Relaxed structures from a DFT study of B2H6 adsorbed on bare Ir(111)

They can include metastable forms and reference structures, such as a clean host or a free molecule. Learned potentials proposed many of the starting structures, and made any amorphous part.

A slab (B2H6Ir64), relaxed in r2SCAN+rVV10 with the first 32 atoms held:
72
Lattice="10.8437 0 0 -5.4218 9.3909 0 0 0 28" pbc="T T F"
Ir 0 1.565 5
Ir 2.711 1.565 5
Ir 5.422 1.565 5
Ir 8.133 1.565 5
Ir -1.355 3.913 5
Ir 1.355 3.913 5
Ir 4.066 3.913 5
Ir 6.777 3.913 5
Ir -2.711 6.261 5
Ir 0 6.261 5
Ir 2.711 6.261 5
Ir 5.422 6.261 5
Ir -4.066 8.608 5
Ir -1.355 8.608 5
Ir 1.355 8.608 5
Ir 4.066 8.608 5
Ir 1.355 0.783 7.213
Ir 4.066 0.783 7.213
Ir 6.777 0.783 7.213
Ir 9.488 0.783 7.213
Ir 0 3.13 7.213
Ir 2.711 3.13 7.213
Ir 5.422 3.13 7.213
Ir 8.133 3.13 7.213
Ir -1.355 5.478 7.213
Ir 1.355 5.478 7.213
Ir 4.066 5.478 7.213
Ir 6.777 5.478 7.213
Ir -2.711 7.826 7.213
Ir 0 7.826 7.213
Ir 2.711 7.826 7.213
Ir 5.422 7.826 7.213
Ir 1.367 2.34 9.386
Ir 4.078 2.33 9.391
Ir 6.779 2.33 9.389
Ir 9.488 2.337 9.386
Ir -2.703 4.7 9.387
Ir 0.006 4.706 9.392
Ir 2.714 4.702 9.39
Ir 5.427 4.693 9.383
Ir -4.052 7.04 9.388
Ir 4.066 7.041 9.385
Ir -1.341 7.061 9.411
Ir 1.357 7.062 9.408
Ir -2.698 9.386 9.391
Ir 0.004 9.384 9.409
Ir 2.707 9.384 9.391
Ir 5.426 9.379 9.405
Ir 0.002 1.568 11.56
Ir 2.702 1.587 11.557
Ir 5.421 1.6 11.565
Ir 8.142 1.581 11.554
Ir -1.351 3.901 11.56
Ir 1.355 3.905 11.559
Ir 4.073 3.909 11.556
Ir 6.782 3.908 11.558
Ir -2.721 6.228 11.559
Ir 0.005 6.215 11.564
Ir 2.731 6.226 11.562
Ir 5.426 6.247 11.559
Ir -4.083 8.601 11.56
Ir 4.089 8.603 11.561
Ir -1.387 8.586 11.774
Ir 1.395 8.587 11.771
H -2.169 8.624 13.155
H 2.184 8.611 13.151
B 0.006 8.671 13.293
H 5.428 0.309 14.182
H 0.009 7.716 14.263
B 0.008 8.739 15.044
H -1.039 8.763 15.608
H 1.058 8.767 15.603

A slab (B2H6Ir64), relaxed in r2SCAN+rVV10 with the first 32 atoms held:
72
Lattice="10.8437 0 0 -5.4218 9.3909 0 0 0 28" pbc="T T F"
Ir 0 1.565 5
Ir 2.711 1.565 5
Ir 5.422 1.565 5
Ir 8.133 1.565 5
Ir -1.355 3.913 5
Ir 1.355 3.913 5
Ir 4.066 3.913 5
Ir 6.777 3.913 5
Ir -2.711 6.261 5
Ir 0 6.261 5
Ir 2.711 6.261 5
Ir 5.422 6.261 5
Ir -4.066 8.608 5
Ir -1.355 8.608 5
Ir 1.355 8.608 5
Ir 4.066 8.608 5
Ir 1.355 0.783 7.213
Ir 4.066 0.783 7.213
Ir 6.777 0.783 7.213
Ir 9.488 0.783 7.213
Ir 0 3.13 7.213
Ir 2.711 3.13 7.213
Ir 5.422 3.13 7.213
Ir 8.133 3.13 7.213
Ir -1.355 5.478 7.213
Ir 1.355 5.478 7.213
Ir 4.066 5.478 7.213
Ir 6.777 5.478 7.213
Ir -2.711 7.826 7.213
Ir 0 7.826 7.213
Ir 2.711 7.826 7.213
Ir 5.422 7.826 7.213
Ir 0.008 0.003 9.389
Ir 8.138 0.003 9.386
Ir 4.072 2.344 9.382
Ir -1.347 2.357 9.402
Ir 1.356 2.352 9.386
Ir 6.79 2.352 9.389
Ir -2.696 4.692 9.398
Ir -0.004 4.69 9.399
Ir 2.703 4.69 9.391
Ir 5.439 4.692 9.39
Ir -4.048 7.032 9.397
Ir -1.35 7.027 9.421
Ir 1.349 7.032 9.4
Ir 4.072 7.041 9.383
Ir -2.699 9.38 9.387
Ir 0.001 9.38 9.383
Ir 0.031 1.539 11.588
Ir 8.11 1.545 11.578
Ir 2.72 1.565 11.556
Ir 5.425 1.563 11.556
Ir 1.406 3.897 11.567
Ir 4.07 3.909 11.553
Ir 6.735 3.905 11.566
Ir 2.739 6.267 11.554
Ir 5.4 6.267 11.552
Ir -4.073 8.625 11.553
Ir -1.35 8.646 11.559
Ir 1.367 8.621 11.553
Ir 4.066 8.596 11.555
Ir -1.351 3.922 11.742
Ir -2.746 6.297 11.677
Ir 0.043 6.289 11.67
H -1.312 2.346 12.633
H -2.808 6.356 13.325
H 0.096 6.355 13.32
B -2.281 4.957 13.377
B -0.419 4.957 13.378
H 0.343 4.439 14.145
H 7.8 4.437 14.143
H -1.352 5.37 14.242

A slab (B2H6Ir64), relaxed in r2SCAN+rVV10 with the first 32 atoms held:
72
Lattice="10.8437 0 0 -5.4218 9.3909 0 0 0 28" pbc="T T F"
Ir 0 1.565 5
Ir 2.711 1.565 5
Ir 5.422 1.565 5
Ir 8.133 1.565 5
Ir -1.355 3.913 5
Ir 1.355 3.913 5
Ir 4.066 3.913 5
Ir 6.777 3.913 5
Ir -2.711 6.261 5
Ir 0 6.261 5
Ir 2.711 6.261 5
Ir 5.422 6.261 5
Ir -4.066 8.608 5
Ir -1.355 8.608 5
Ir 1.355 8.608 5
Ir 4.066 8.608 5
Ir 1.355 0.783 7.213
Ir 4.066 0.783 7.213
Ir 6.777 0.783 7.213
Ir 9.488 0.783 7.213
Ir 0 3.13 7.213
Ir 2.711 3.13 7.213
Ir 5.422 3.13 7.213
Ir 8.133 3.13 7.213
Ir -1.355 5.478 7.213
Ir 1.355 5.478 7.213
Ir 4.066 5.478 7.213
Ir 6.777 5.478 7.213
Ir -2.711 7.826 7.213
Ir 0 7.826 7.213
Ir 2.711 7.826 7.213
Ir 5.422 7.826 7.213
Ir 4.08 2.348 9.405
Ir 6.786 2.335 9.39
Ir 9.488 2.337 9.389
Ir 1.368 2.352 9.388
Ir -2.705 4.689 9.384
Ir 0.018 4.699 9.389
Ir 2.716 4.702 9.394
Ir 5.424 4.695 9.386
Ir -1.334 7.04 9.391
Ir 1.365 7.046 9.41
Ir 4.053 7.03 9.408
Ir 6.774 7.035 9.389
Ir -2.697 9.384 9.386
Ir 0.007 9.386 9.388
Ir 2.708 9.371 9.401
Ir 5.417 9.379 9.39
Ir 0.016 1.564 11.56
Ir 2.708 1.56 11.561
Ir 5.421 1.573 11.593
Ir 8.171 1.588 11.557
Ir -1.347 3.908 11.559
Ir 1.349 3.896 11.557
Ir 4.089 3.889 11.56
Ir 6.792 3.916 11.56
Ir -0.029 6.235 11.566
Ir -2.703 6.252 11.556
Ir 5.46 6.256 11.562
Ir -4.058 8.608 11.558
Ir -1.386 8.596 11.554
Ir 4.111 8.622 11.562
Ir 1.37 8.617 11.713
Ir 2.748 6.235 11.789
H 6.155 0.346 12.828
H 3.099 5.607 13.201
B 1.953 7.436 13.286
H 1.05 6.942 14.172
H 2.765 7.942 14.252
B 1.86 7.46 15.033
H 1.298 8.377 15.542
H 2.349 6.565 15.646

A slab (B2H6Ir64), relaxed in r2SCAN+rVV10 with the first 32 atoms held:
72
Lattice="10.8437 0 0 -5.4218 9.3909 0 0 0 28" pbc="T T F"
Ir 0 1.565 5
Ir 2.711 1.565 5
Ir 5.422 1.565 5
Ir 8.133 1.565 5
Ir -1.355 3.913 5
Ir 1.355 3.913 5
Ir 4.066 3.913 5
Ir 6.777 3.913 5
Ir -2.711 6.261 5
Ir 0 6.261 5
Ir 2.711 6.261 5
Ir 5.422 6.261 5
Ir -4.066 8.608 5
Ir -1.355 8.608 5
Ir 1.355 8.608 5
Ir 4.066 8.608 5
Ir 1.355 0.783 7.213
Ir 4.066 0.783 7.213
Ir 6.777 0.783 7.213
Ir 9.488 0.783 7.213
Ir 0 3.13 7.213
Ir 2.711 3.13 7.213
Ir 5.422 3.13 7.213
Ir 8.133 3.13 7.213
Ir -1.355 5.478 7.213
Ir 1.355 5.478 7.213
Ir 4.066 5.478 7.213
Ir 6.777 5.478 7.213
Ir -2.711 7.826 7.213
Ir 0 7.826 7.213
Ir 2.711 7.826 7.213
Ir 5.422 7.826 7.213
Ir 0.006 0.011 9.392
Ir 2.714 0.006 9.39
Ir 8.14 0.004 9.387
Ir 4.066 2.345 9.386
Ir 6.792 2.345 9.388
Ir -1.341 2.366 9.411
Ir 1.357 2.367 9.408
Ir -2.697 4.691 9.39
Ir 0.004 4.688 9.409
Ir 2.707 4.689 9.391
Ir 5.426 4.683 9.405
Ir -4.055 7.035 9.386
Ir -1.344 7.026 9.39
Ir 1.357 7.025 9.389
Ir 4.066 7.032 9.386
Ir 0.006 9.388 9.383
Ir 0.005 1.52 11.564
Ir 2.731 1.531 11.562
Ir 8.123 1.533 11.559
Ir 5.426 1.552 11.559
Ir 4.089 3.908 11.561
Ir 6.76 3.905 11.56
Ir -2.721 6.282 11.557
Ir -0.001 6.295 11.565
Ir 2.721 6.277 11.554
Ir 5.424 6.264 11.56
Ir -4.066 8.6 11.56
Ir -1.348 8.604 11.555
Ir 1.36 8.603 11.558
Ir 4.071 8.597 11.56
Ir -1.387 3.89 11.773
Ir 1.395 3.891 11.771
H -2.168 3.924 13.156
H 2.182 3.914 13.152
B 0.006 3.99 13.292
H 0.005 5.024 14.175
H 0.008 3.041 14.268
B 0.007 4.069 15.043
H -1.041 4.096 15.605
H 1.056 4.1 15.603

A slab (B2H6Ir64), relaxed in r2SCAN+rVV10 with the first 32 atoms held:
72
Lattice="10.8437 0 0 -5.4218 9.3909 0 0 0 28" pbc="T T F"
Ir 0 1.565 5
Ir 2.711 1.565 5
Ir 5.422 1.565 5
Ir 8.133 1.565 5
Ir -1.355 3.913 5
Ir 1.355 3.913 5
Ir 4.066 3.913 5
Ir 6.777 3.913 5
Ir -2.711 6.261 5
Ir 0 6.261 5
Ir 2.711 6.261 5
Ir 5.422 6.261 5
Ir -4.066 8.608 5
Ir -1.355 8.608 5
Ir 1.355 8.608 5
Ir 4.066 8.608 5
Ir 1.355 0.783 7.213
Ir 4.066 0.783 7.213
Ir 6.777 0.783 7.213
Ir 9.488 0.783 7.213
Ir 0 3.13 7.213
Ir 2.711 3.13 7.213
Ir 5.422 3.13 7.213
Ir 8.133 3.13 7.213
Ir -1.355 5.478 7.213
Ir 1.355 5.478 7.213
Ir 4.066 5.478 7.213
Ir 6.777 5.478 7.213
Ir -2.711 7.826 7.213
Ir 0 7.826 7.213
Ir 2.711 7.826 7.213
Ir 5.422 7.826 7.213
Ir 0.007 0.009 9.383
Ir 2.719 0.002 9.388
Ir 4.07 2.344 9.38
Ir 6.788 2.343 9.382
Ir -1.339 2.359 9.402
Ir 1.353 2.362 9.399
Ir -2.683 4.691 9.402
Ir 0.003 4.697 9.412
Ir 2.694 4.687 9.401
Ir 5.426 4.686 9.394
Ir -4.046 7.031 9.384
Ir -1.334 7.024 9.412
Ir 1.347 7.023 9.412
Ir 4.059 7.03 9.384
Ir 0.008 9.377 9.39
Ir 2.712 9.39 9.382
Ir 0.002 1.512 11.555
Ir 2.727 1.538 11.555
Ir 8.126 1.537 11.552
Ir 5.429 1.575 11.557
Ir 4.093 3.907 11.557
Ir 6.755 3.905 11.555
Ir -2.764 6.275 11.558
Ir 2.764 6.268 11.556
Ir 5.422 6.265 11.558
Ir -4.072 8.6 11.555
Ir -1.39 8.64 11.579
Ir 1.396 8.633 11.579
Ir 4.071 8.6 11.556
Ir -1.421 3.864 11.717
Ir 1.43 3.858 11.723
Ir 0.004 6.27 11.738
H 0.006 7.9 12.587
B 0.003 4.639 13.01
H -1.862 3.693 13.231
H 1.846 3.671 13.243
B -0.009 6.111 14
H 0 4.756 14.287
H -1.049 6.438 14.488
H 1.024 6.451 14.494

A slab (B2H6Ir64), relaxed in rev-vdW-DF2 with the first 32 atoms held:
72
Lattice="10.9141 0 0 -5.4571 9.4519 0 0 0 28.182" pbc="T T F"
Ir 0 1.575 5.033
Ir 2.729 1.575 5.033
Ir 5.457 1.575 5.033
Ir 8.186 1.575 5.033
Ir -1.364 3.938 5.033
Ir 1.364 3.938 5.033
Ir 4.092 3.938 5.033
Ir 6.821 3.938 5.033
Ir -2.729 6.302 5.033
Ir 0 6.302 5.033
Ir 2.729 6.302 5.033
Ir 5.457 6.302 5.033
Ir -4.092 8.664 5.033
Ir -1.364 8.664 5.033
Ir 1.364 8.664 5.033
Ir 4.092 8.664 5.033
Ir 1.364 0.788 7.26
Ir 4.092 0.788 7.26
Ir 6.821 0.788 7.26
Ir 9.55 0.788 7.26
Ir 0 3.15 7.26
Ir 2.729 3.15 7.26
Ir 5.457 3.15 7.26
Ir 8.186 3.15 7.26
Ir -1.364 5.514 7.26
Ir 1.364 5.514 7.26
Ir 4.092 5.514 7.26
Ir 6.821 5.514 7.26
Ir -2.729 7.877 7.26
Ir 0 7.877 7.26
Ir 2.729 7.877 7.26
Ir 5.457 7.877 7.26
Ir 5.464 0.008 9.445
Ir -1.362 2.364 9.444
Ir 1.374 2.361 9.448
Ir 4.102 2.356 9.444
Ir -1.372 7.083 9.447
Ir 2.73 0.002 9.454
Ir 8.198 0.001 9.453
Ir 6.82 2.38 9.464
Ir 0.004 4.721 9.45
Ir 2.746 4.719 9.456
Ir 5.451 4.724 9.485
Ir 8.173 4.721 9.46
Ir 1.384 7.08 9.452
Ir 4.106 7.08 9.456
Ir 6.817 7.083 9.457
Ir -5.45 9.443 9.454
Ir 5.476 1.545 11.625
Ir 0 1.587 11.636
Ir 8.197 1.566 11.631
Ir -1.344 3.935 11.634
Ir 1.317 3.949 11.626
Ir -2.685 6.317 11.628
Ir -0.003 6.312 11.632
Ir 2.682 6.319 11.645
Ir -1.354 8.659 11.633
Ir 1.357 8.667 11.633
Ir 2.727 1.56 11.665
Ir -4.063 8.696 11.653
Ir 4.067 8.696 11.655
Ir 4.046 3.941 11.754
Ir 6.861 3.912 11.752
Ir 5.464 6.268 11.8
H 5.468 7.889 12.697
H 3.454 2.791 12.897
H 6.899 3.881 13.429
B 4.431 5.253 13.392
B 6.279 5.208 13.5
H 3.637 5.733 14.168
H 5.301 4.716 14.263
H 6.989 5.733 14.319

A slab (B2H6Ir64), relaxed in vdW-DF2 with the first 32 atoms held:
72
Lattice="11.2731 0 0 -5.6365 9.7628 0 0 0 29.1088" pbc="T T F"
Ir 0 1.627 5.198
Ir 2.818 1.627 5.198
Ir 5.637 1.627 5.198
Ir 8.455 1.627 5.198
Ir -1.409 4.068 5.198
Ir 1.409 4.068 5.198
Ir 4.227 4.068 5.198
Ir 7.045 4.068 5.198
Ir -2.818 6.509 5.198
Ir 0 6.509 5.198
Ir 2.818 6.509 5.198
Ir 5.637 6.509 5.198
Ir -4.227 8.949 5.198
Ir -1.409 8.949 5.198
Ir 1.409 8.949 5.198
Ir 4.227 8.949 5.198
Ir 1.409 0.814 7.499
Ir 4.227 0.814 7.499
Ir 7.045 0.814 7.499
Ir 9.864 0.814 7.499
Ir 0 3.254 7.499
Ir 2.818 3.254 7.499
Ir 5.637 3.254 7.499
Ir 8.455 3.254 7.499
Ir -1.409 5.695 7.499
Ir 1.409 5.695 7.499
Ir 4.227 5.695 7.499
Ir 7.045 5.695 7.499
Ir -2.818 8.136 7.499
Ir 0 8.136 7.499
Ir 2.818 8.136 7.499
Ir 5.637 8.136 7.499
Ir 5.64 0.016 9.747
Ir -1.408 2.443 9.747
Ir -1.425 7.319 9.745
Ir 1.427 7.318 9.748
Ir 2.813 0.006 9.764
Ir 8.469 0.001 9.758
Ir 1.42 2.44 9.754
Ir 4.234 2.439 9.754
Ir 7.04 2.473 9.784
Ir 0.004 4.877 9.751
Ir 2.839 4.876 9.76
Ir 5.622 4.883 9.807
Ir 8.434 4.881 9.763
Ir 4.245 7.309 9.768
Ir 7.03 7.313 9.77
Ir 5.642 9.75 9.762
Ir -0.002 1.641 12.015
Ir 5.664 1.59 12.004
Ir 8.472 1.613 12.008
Ir -1.386 4.067 12.008
Ir 1.349 4.09 12
Ir -2.762 6.534 11.994
Ir -0.007 6.525 12.005
Ir 2.751 6.536 12.005
Ir -1.4 8.946 12.011
Ir -4.194 8.983 12.041
Ir 1.398 8.951 12.009
Ir 4.192 8.979 12.041
Ir 2.817 1.602 12.056
Ir 7.098 4.032 12.137
Ir 4.158 4.074 12.194
Ir 5.642 6.429 12.267
H 5.653 8.125 13.054
H 3.519 2.896 13.297
H 7.129 4.115 13.854
B 4.633 5.347 13.878
B 6.469 5.333 13.999
H 5.514 4.79 14.71
H 3.86 5.8 14.659
H 7.151 5.89 14.796

A slab (B2H6Ir64), relaxed in RPBE with the first 32 atoms held:
72
Lattice="10.9911 0 0 -5.4956 9.5186 0 0 0 28.3808" pbc="T T F"
Ir 0 1.586 5.068
Ir 2.748 1.586 5.068
Ir 5.496 1.586 5.068
Ir 8.244 1.586 5.068
Ir -1.373 3.966 5.068
Ir 1.373 3.966 5.068
Ir 4.121 3.966 5.068
Ir 6.869 3.966 5.068
Ir -2.748 6.346 5.068
Ir 0 6.346 5.068
Ir 2.748 6.346 5.068
Ir 5.496 6.346 5.068
Ir -4.121 8.725 5.068
Ir -1.373 8.725 5.068
Ir 1.373 8.725 5.068
Ir 4.121 8.725 5.068
Ir 1.373 0.794 7.311
Ir 4.121 0.794 7.311
Ir 6.869 0.794 7.311
Ir 9.617 0.794 7.311
Ir 0 3.173 7.311
Ir 2.748 3.173 7.311
Ir 5.496 3.173 7.311
Ir 8.244 3.173 7.311
Ir -1.373 5.553 7.311
Ir 1.373 5.553 7.311
Ir 4.121 5.553 7.311
Ir 6.869 5.553 7.311
Ir -2.748 7.932 7.311
Ir 0 7.932 7.311
Ir 2.748 7.932 7.311
Ir 5.496 7.932 7.311
Ir 2.749 0.002 9.517
Ir 5.502 0.009 9.508
Ir 8.257 0.001 9.516
Ir -1.371 2.38 9.507
Ir 1.385 2.378 9.51
Ir 4.132 2.373 9.509
Ir 6.868 2.398 9.529
Ir 0.005 4.753 9.513
Ir 2.766 4.753 9.519
Ir 8.23 4.755 9.523
Ir -1.383 7.132 9.51
Ir 1.395 7.13 9.514
Ir 4.136 7.129 9.52
Ir 6.864 7.131 9.522
Ir -5.488 9.508 9.517
Ir 5.489 4.757 9.552
Ir 0.001 1.598 11.713
Ir 2.747 1.57 11.745
Ir 5.517 1.553 11.703
Ir 8.256 1.575 11.708
Ir -1.351 3.962 11.71
Ir 1.326 3.977 11.702
Ir -2.702 6.361 11.706
Ir -0.002 6.356 11.708
Ir 2.7 6.363 11.72
Ir -1.363 8.719 11.71
Ir 1.367 8.727 11.71
Ir -4.092 8.757 11.733
Ir 4.097 8.757 11.735
Ir 6.913 3.939 11.843
Ir 4.073 3.97 11.847
Ir 5.502 6.307 11.907
H 5.505 7.944 12.768
H 3.496 2.799 12.972
H 6.953 3.904 13.516
B 4.476 5.27 13.502
B 6.326 5.229 13.605
H 3.695 5.729 14.303
H 5.354 4.725 14.367
H 7.037 5.739 14.434

A slab (Ir64), relaxed in RPBE with the first 32 atoms held:
64
Lattice="10.9911 0 0 -5.4956 9.5186 0 0 0 28.3808" pbc="T T F"
Ir 0 1.586 5.068
Ir 2.748 1.586 5.068
Ir 5.496 1.586 5.068
Ir 8.244 1.586 5.068
Ir -1.373 3.966 5.068
Ir 1.373 3.966 5.068
Ir 4.121 3.966 5.068
Ir 6.869 3.966 5.068
Ir -2.748 6.346 5.068
Ir 0 6.346 5.068
Ir 2.748 6.346 5.068
Ir 5.496 6.346 5.068
Ir -4.121 8.725 5.068
Ir -1.373 8.725 5.068
Ir 1.373 8.725 5.068
Ir 4.121 8.725 5.068
Ir 1.373 0.794 7.311
Ir 4.121 0.794 7.311
Ir 6.869 0.794 7.311
Ir 9.617 0.794 7.311
Ir 0 3.173 7.311
Ir 2.748 3.173 7.311
Ir 5.496 3.173 7.311
Ir 8.244 3.173 7.311
Ir -1.373 5.553 7.311
Ir 1.373 5.553 7.311
Ir 4.121 5.553 7.311
Ir 6.869 5.553 7.311
Ir -2.748 7.932 7.311
Ir 0 7.932 7.311
Ir 2.748 7.932 7.311
Ir 5.496 7.932 7.311
Ir -1.37 2.377 9.518
Ir 1.378 2.377 9.518
Ir 4.126 2.377 9.518
Ir 6.873 2.377 9.518
Ir -2.744 4.757 9.518
Ir 0.003 4.757 9.518
Ir 2.751 4.757 9.518
Ir 5.499 4.757 9.518
Ir -4.118 7.136 9.518
Ir -1.37 7.136 9.518
Ir 1.378 7.136 9.518
Ir 4.126 7.136 9.518
Ir -5.492 9.516 9.518
Ir -2.744 9.516 9.518
Ir 0.004 9.516 9.518
Ir 2.751 9.516 9.518
Ir 0.002 1.585 11.718
Ir 2.75 1.585 11.718
Ir 5.498 1.585 11.718
Ir 8.246 1.585 11.718
Ir -1.371 3.965 11.718
Ir 1.377 3.964 11.718
Ir 4.125 3.965 11.718
Ir 6.872 3.965 11.718
Ir -2.745 6.344 11.718
Ir 0.002 6.344 11.718
Ir 2.75 6.344 11.718
Ir 5.498 6.344 11.718
Ir -4.119 8.724 11.718
Ir -1.371 8.724 11.718
Ir 1.377 8.724 11.718
Ir 4.125 8.724 11.718
